Relaxed structures: Nb2CuAl3

In Nb2CuAl3, a fraction x of the Nb atoms was replaced by Ti. Every composition used one cell of 12 atoms with 4 of these sites, and the atoms and the lattice relaxed.

Nb2CuAl3 (R-3m), relaxed in r2SCAN+D3(BJ)-ATM:
{"group": "R-3m", "cell": {"a": 5.109, "c": 11.885}, "sites": [["Al", "9d", 0, 0.5, 0.5], ["Cu", "3a", 0, 0, 0], ["Nb", "6c", 0, 0, 0.3783]]}

Nb2CuAl3 (R-3m), relaxed in HISS:
{"group": "R-3m", "cell": {"a": 5.11, "c": 11.887}, "sites": [["Al", "9d", 0, 0.5, 0.5], ["Cu", "3a", 0, 0, 0], ["Nb", "6c", 0, 0, 0.3784]]}

TiNb3Cu2Al6 (R3m), relaxed in PBEsol:
{"group": "R3m", "cell": {"a": 5.108, "c": 23.696}, "sites": [["Al", "9b", 0.1669, 0.3337, 0.583], ["Al", "9b", 0.1669, 0.3337, 0.0836], ["Cu", "3a", 0, 0, 0.5001], ["Cu", "3a", 0, 0, 0], ["Nb", "3a", 0, 0, 0.3115], ["Nb", "3a", 0, 0, 0.6893], ["Nb", "3a", 0, 0, 0.81], ["Ti", "3a", 0, 0, 0.1893]]}

TiNb3Cu2Al6 (R3m), relaxed in r2SCAN+D3(BJ)-ATM:
{"group": "R3m", "cell": {"a": 5.108, "c": 23.757}, "sites": [["Al", "9b", 0.0004, 0.5002, 0.2497], ["Al", "9b", 0.0004, 0.5002, 0.7503], ["Cu", "3a", 0, 0, 0], ["Cu", "3a", 0, 0, 0.4999], ["Nb", "3a", 0, 0, 0.1899], ["Nb", "3a", 0, 0, 0.3109], ["Nb", "3a", 0, 0, 0.6884], ["Ti", "3a", 0, 0, 0.8109]]}

TiNb3Cu2Al6 (R3m), relaxed in HSE06:
{"group": "R3m", "cell": {"a": 5.126, "c": 23.818}, "sites": [["Al", "9b", 0.0005, 0.5003, 0.7504], ["Al", "9b", 0.0006, 0.5003, 0.2496], ["Cu", "3a", 0, 0, 0.0001], ["Cu", "3a", 0, 0, 0.4998], ["Nb", "3a", 0, 0, 0.1903], ["Nb", "3a", 0, 0, 0.3107], ["Nb", "3a", 0, 0, 0.6885], ["Ti", "3a", 0, 0, 0.8107]]}

TiNbCuAl3 (R3m), relaxed in PBEsol:
{"group": "R3m", "cell": {"a": 5.108, "c": 11.839}, "sites": [["Al", "9b", 0.0007, 0.5003, 0.4999], ["Cu", "3a", 0, 0, 0.0001], ["Nb", "3a", 0, 0, 0.6221], ["Ti", "3a", 0, 0, 0.3781]]}

TiNbCuAl3 (R3m), relaxed in r2SCAN+D3(BJ)-ATM:
{"group": "R3m", "cell": {"a": 5.106, "c": 11.869}, "sites": [["Al", "9b", 0.0007, 0.5004, 0.4999], ["Cu", "3a", 0, 0, 0.0002], ["Nb", "3a", 0, 0, 0.6224], ["Ti", "3a", 0, 0, 0.3777]]}

TiNbCuAl3 (R3m), relaxed in HISS:
{"group": "R3m", "cell": {"a": 5.113, "c": 11.868}, "sites": [["Al", "9b", 0.0012, 0.5006, 0.5], ["Cu", "3a", 0, 0, 0.0002], ["Nb", "3a", 0, 0, 0.6219], ["Ti", "3a", 0, 0, 0.3777]]}

TiNbCuAl3 (R3m), relaxed in HSE06:
{"group": "R3m", "cell": {"a": 5.128, "c": 11.899}, "sites": [["Al", "9b", 0.0011, 0.5006, 0.5], ["Cu", "3a", 0, 0, 0.0002], ["Nb", "3a", 0, 0, 0.6219], ["Ti", "3a", 0, 0, 0.378]]}

Ti3NbCu2Al6 (R3m), relaxed in PBEsol:
{"group": "R3m", "cell": {"a": 5.109, "c": 23.682}, "sites": [["Al", "9b", 0, 0.5, 0.2501], ["Al", "9b", 0.167, 0.334, 0.0832], ["Cu", "3a", 0, 0, 0.0002], ["Cu", "3a", 0, 0, 0.4999], ["Nb", "3a", 0, 0, 0.3109], ["Ti", "3a", 0, 0, 0.1896], ["Ti", "3a", 0, 0, 0.6882], ["Ti", "3a", 0, 0, 0.8114]]}

Ti3NbCu2Al6 (R3m), relaxed in r2SCAN+D3(BJ)-ATM:
{"group": "R3m", "cell": {"a": 5.104, "c": 23.737}, "sites": [["Al", "9b", 0, 0.5, 0.75], ["Al", "9b", 0.0007, 0.5003, 0.2501], ["Cu", "3a", 0, 0, 0.5001], ["Cu", "3a", 0, 0, 0.9998], ["Nb", "3a", 0, 0, 0.6889], ["Ti", "3a", 0, 0, 0.1885], ["Ti", "3a", 0, 0, 0.3119], ["Ti", "3a", 0, 0, 0.8106]]}

Ti3NbCu2Al6 (R3m), relaxed in HSE06:
{"group": "R3m", "cell": {"a": 5.128, "c": 23.818}, "sites": [["Al", "9b", 0.0001, 0.5001, 0.7499], ["Al", "9b", 0.001, 0.5005, 0.2502], ["Cu", "3a", 0, 0, 0.5002], ["Cu", "3a", 0, 0, 0.9998], ["Nb", "3a", 0, 0, 0.6892], ["Ti", "3a", 0, 0, 0.1886], ["Ti", "3a", 0, 0, 0.3119], ["Ti", "3a", 0, 0, 0.8101]]}

Ti2CuAl3 (R-3m), spin-polarized, relaxed in PBEsol:
{"group": "R-3m", "cell": {"a": 5.11, "c": 11.843}, "sites": [["Al", "9d", 0, 0.5, 0.5], ["Cu", "3a", 0, 0, 0], ["Ti", "6c", 0, 0, 0.3773]]}

Ti2CuAl3 (R-3m), spin-polarized, relaxed in r2SCAN+D3(BJ)-ATM:
{"group": "R-3m", "cell": {"a": 5.13, "c": 11.799}, "sites": [["Al", "9d", 0, 0.5, 0.5], ["Cu", "3a", 0, 0, 0], ["Ti", "6c", 0, 0, 0.3788]]}

Ti2CuAl3 (R-3m), spin-polarized, relaxed in HSE06:
{"group": "R-3m", "cell": {"a": 5.164, "c": 11.833}, "sites": [["Al", "9d", 0, 0.5, 0.5], ["Cu", "3a", 0, 0, 0], ["Ti", "6c", 0, 0, 0.3798]]}
